Relaxed structures: Cd4As2Se

In Cd4As2Se, every As atom was replaced by P or Sb. Each began in the structure of Cd4As2Se, and the atoms and the lattice relaxed within its symmetry.

Cd4As2Se (P-6m2), unstable to distortion according to a learned potential, relaxed in PBEsol (VASP):
{"group": "P-6m2", "cell": {"a": 4.544, "c": 11.288}, "sites": [["As", "2h", "1/3", "2/3", 0.2219], ["Cd", "1c", "1/3", "2/3", 0], ["Cd", "1d", "1/3", "2/3", 0.5], ["Cd", "2i", "2/3", "1/3", 0.2379], ["Se", "1f", "2/3", "1/3", 0.5]]}

Cd4As2Se (P-6m2), unstable to distortion according to a learned potential, relaxed in LDA (CP2K):
{"group": "P-6m2", "cell": {"a": 4.508, "c": 11.213}, "sites": [["As", "2h", "1/3", "2/3", 0.2223], ["Cd", "1c", "1/3", "2/3", 0], ["Cd", "1d", "1/3", "2/3", 0.5], ["Cd", "2i", "2/3", "1/3", 0.2371], ["Se", "1f", "2/3", "1/3", 0.5]]}

Cd4P2Se (P-6m2), unstable to distortion according to a learned potential, relaxed in PBEsol (VASP):
{"group": "P-6m2", "cell": {"a": 4.441, "c": 11.078}, "sites": [["Cd", "1c", "1/3", "2/3", 0], ["Cd", "1d", "1/3", "2/3", 0.5], ["Cd", "2i", "2/3", "1/3", 0.2325], ["P", "2h", "1/3", "2/3", 0.2177], ["Se", "1f", "2/3", "1/3", 0.5]]}

Cd4P2Se (P-6m2), unstable to distortion according to a learned potential, relaxed in LDA (CP2K):
{"group": "P-6m2", "cell": {"a": 4.41, "c": 11.016}, "sites": [["Cd", "1c", "1/3", "2/3", 0], ["Cd", "1d", "1/3", "2/3", 0.5], ["Cd", "2i", "2/3", "1/3", 0.2318], ["P", "2h", "1/3", "2/3", 0.2179], ["Se", "1f", "2/3", "1/3", 0.5]]}

Cd4Sb2Se (P-6m2), unstable to distortion according to a learned potential, relaxed in PBEsol (VASP):
{"group": "P-6m2", "cell": {"a": 4.737, "c": 11.933}, "sites": [["Cd", "1c", "1/3", "2/3", 0], ["Cd", "1d", "1/3", "2/3", 0.5], ["Cd", "2i", "2/3", "1/3", 0.2564], ["Sb", "2h", "1/3", "2/3", 0.225], ["Se", "1f", "2/3", "1/3", 0.5]]}

Cd4Sb2Se (P-6m2), unstable to distortion according to a learned potential, relaxed in LDA (CP2K):
{"group": "P-6m2", "cell": {"a": 4.697, "c": 11.883}, "sites": [["Cd", "1c", "1/3", "2/3", 0], ["Cd", "1d", "1/3", "2/3", 0.5], ["Cd", "2i", "2/3", "1/3", 0.2566], ["Sb", "2h", "1/3", "2/3", 0.2248], ["Se", "1f", "2/3", "1/3", 0.5]]}

Cd4P2Se (P-6m2), held on the lattice of Cd4As2Se, relaxed in r2SCAN (VASP):
{"group": "P-6m2", "cell": {"a": 4.568, "c": 11.453}, "sites": [["Cd", "1c", "1/3", "2/3", 0], ["Cd", "1d", "1/3", "2/3", 0.5], ["Cd", "2i", "2/3", "1/3", 0.2323], ["P", "2h", "1/3", "2/3", 0.213], ["Se", "1f", "2/3", "1/3", 0.5]]}

Cd4P2Se (P-6m2), held on the lattice of Cd4As2Se, relaxed in PBEsol (VASP):
{"group": "P-6m2", "cell": {"a": 4.544, "c": 11.289}, "sites": [["Cd", "1c", "1/3", "2/3", 0], ["Cd", "1d", "1/3", "2/3", 0.5], ["Cd", "2i", "2/3", "1/3", 0.2336], ["P", "2h", "1/3", "2/3", 0.2156], ["Se", "1f", "2/3", "1/3", 0.5]]}

Cd4P2Se (P-6m2), held on the lattice of Cd4As2Se, relaxed in LDA (CP2K):
{"group": "P-6m2", "cell": {"a": 4.508, "c": 11.212}, "sites": [["Cd", "1c", "1/3", "2/3", 0], ["Cd", "1d", "1/3", "2/3", 0.5], ["Cd", "2i", "2/3", "1/3", 0.2335], ["P", "2h", "1/3", "2/3", 0.216], ["Se", "1f", "2/3", "1/3", 0.5]]}
